Relaxed crystal structures

Cs2NaYbCl6 (Fm-3m), relaxed in r2SCAN:
{"group": "Fm-3m", "cell": {"a": 10.681}, "sites": [["Cs", "8c", 0.25, 0.25, 0.25], ["Na", "4a", 0, 0, 0], ["Yb", "4b", 0.5, 0.5, 0.5], ["Cl", "24e", 0.2573, 0, 0]]}

Cs2NaYBr6 (Fm-3m), relaxed in r2SCAN:
{"group": "Fm-3m", "cell": {"a": 11.339}, "sites": [["Cs", "8c", 0.25, 0.25, 0.25], ["Na", "4a", 0, 0, 0], ["Y", "4b", 0.5, 0.5, 0.5], ["Br", "24e", 0.2548, 0, 0]]}

Cs2NaYbBr6 (Fm-3m), relaxed in r2SCAN:
{"group": "Fm-3m", "cell": {"a": 11.279}, "sites": [["Cs", "8c", 0.25, 0.25, 0.25], ["Na", "4a", 0, 0, 0], ["Yb", "4b", 0.5, 0.5, 0.5], ["Br", "24e", 0.2561, 0, 0]]}

Cs2NaSbBr6 (Fm-3m), relaxed in r2SCAN:
{"group": "Fm-3m", "cell": {"a": 11.372}, "sites": [["Cs", "8c", 0.25, 0.25, 0.25], ["Na", "4a", 0, 0, 0], ["Sb", "4b", 0.5, 0.5, 0.5], ["Br", "24e", 0.2541, 0, 0]]}

Cs2NaTlBr6 (Fm-3m), relaxed in r2SCAN:
{"group": "Fm-3m", "cell": {"a": 11.292}, "sites": [["Cs", "8c", 0.25, 0.25, 0.25], ["Na", "4a", 0, 0, 0], ["Tl", "4b", 0.5, 0.5, 0.5], ["Br", "24e", 0.2561, 0, 0]]}

Cs2NaCoI6 (Fm-3m), relaxed in r2SCAN:
{"group": "Fm-3m", "cell": {"a": 11.633}, "sites": [["Cs", "8c", 0.25, 0.25, 0.25], ["Na", "4a", 0, 0, 0], ["Co", "4b", 0.5, 0.5, 0.5], ["I", "24e", 0.2717, 0, 0]]}

K2NaCoI6 (Fm-3m), no spin, relaxed in r2SCAN:
{"group": "Fm-3m", "cell": {"a": 11.452}, "sites": [["K", "8c", 0.25, 0.25, 0.25], ["Na", "4a", 0, 0, 0], ["Co", "4b", 0.5, 0.5, 0.5], ["I", "24e", 0.2698, 0, 0]]}
